Relaxed surfaces of WTi4C5 (I4/m)

Miller indices refer to the conventional cell with roughly a = 6.8 Å, c = 4.3 Å. A slab's termination, or an adsorbate's site, needn't be the most stable one. Unless it was free, the lattice is the bulk crystal's, which may come from another functional.

A (001) slab (20 C, 16 Ti and 4 W atoms), relaxed in RPBE:
40
Lattice="6.8901 0 0 0 6.8901 0 0 0 21.2689" pbc="T T F"
C 0 0 7.343
C 2.755 1.4 7.32
C 5.49 2.755 7.32
C 1.4 4.135 7.32
C 4.135 5.49 7.32
Ti 4.82 0.687 7.449
Ti 0.687 2.07 7.449
Ti 6.203 4.82 7.449
Ti 2.07 6.203 7.449
W 3.445 3.445 7.545
C 4.826 0.69 9.524
C 0.69 2.064 9.524
C 3.445 3.445 9.526
C 6.2 4.826 9.524
C 2.064 6.2 9.524
W 0 0 9.588
Ti 2.764 1.359 9.575
Ti 5.531 2.764 9.575
Ti 1.359 4.126 9.575
Ti 4.126 5.531 9.575
C 0 0 11.743
Ti 4.804 0.681 11.694
C 2.755 1.381 11.745
Ti 0.681 2.086 11.694
C 5.51 2.755 11.745
W 3.445 3.445 11.681
C 1.381 4.135 11.745
Ti 6.209 4.804 11.694
C 4.135 5.51 11.745
Ti 2.086 6.209 11.694
W 0 0 13.724
Ti 2.758 1.375 13.82
Ti 5.515 2.758 13.82
Ti 1.375 4.132 13.82
Ti 4.132 5.515 13.82
C 4.845 0.69 13.949
C 0.69 2.045 13.949
C 3.445 3.445 13.925
C 6.201 4.845 13.949
C 2.045 6.201 13.949

A (001) slab with H added as an adsorbate (20 C, 1 H, 16 Ti and 4 W atoms), relaxed in RPBE with the first 20 atoms held:
41
Lattice="6.8901 0 0 0 6.8901 0 0 0 21.2689" pbc="T T F"
C 0 0 6.093
C 2.755 1.4 6.07
C 5.49 2.755 6.07
C 1.4 4.135 6.07
C 4.135 5.49 6.07
Ti 4.82 0.687 6.199
Ti 0.687 2.07 6.199
Ti 6.203 4.82 6.199
Ti 2.07 6.203 6.199
W 3.445 3.445 6.295
W 0 0 8.338
C 4.826 0.69 8.274
Ti 2.764 1.359 8.325
C 0.69 2.064 8.274
Ti 5.531 2.764 8.325
C 3.445 3.445 8.276
Ti 1.359 4.126 8.325
C 6.2 4.826 8.274
Ti 4.126 5.531 8.325
C 2.064 6.2 8.274
Ti 4.807 0.674 10.433
Ti 0.681 2.09 10.446
W 3.449 3.439 10.418
Ti 6.211 4.806 10.433
Ti 2.091 6.216 10.431
C 2.752 1.378 10.498
C 5.517 2.754 10.5
C 1.382 4.133 10.496
C 4.138 5.508 10.486
C 6.889 6.888 10.49
Ti 1.4 4.169 12.549
W 6.868 6.836 12.462
Ti 2.805 1.353 12.552
Ti 5.476 2.773 12.552
Ti 4.125 5.51 12.556
C 4.835 0.678 12.701
C 3.455 3.445 12.676
C 6.199 4.849 12.695
C 2.047 6.179 12.693
C 0.691 2.034 12.809
H 0.769 2.358 13.887
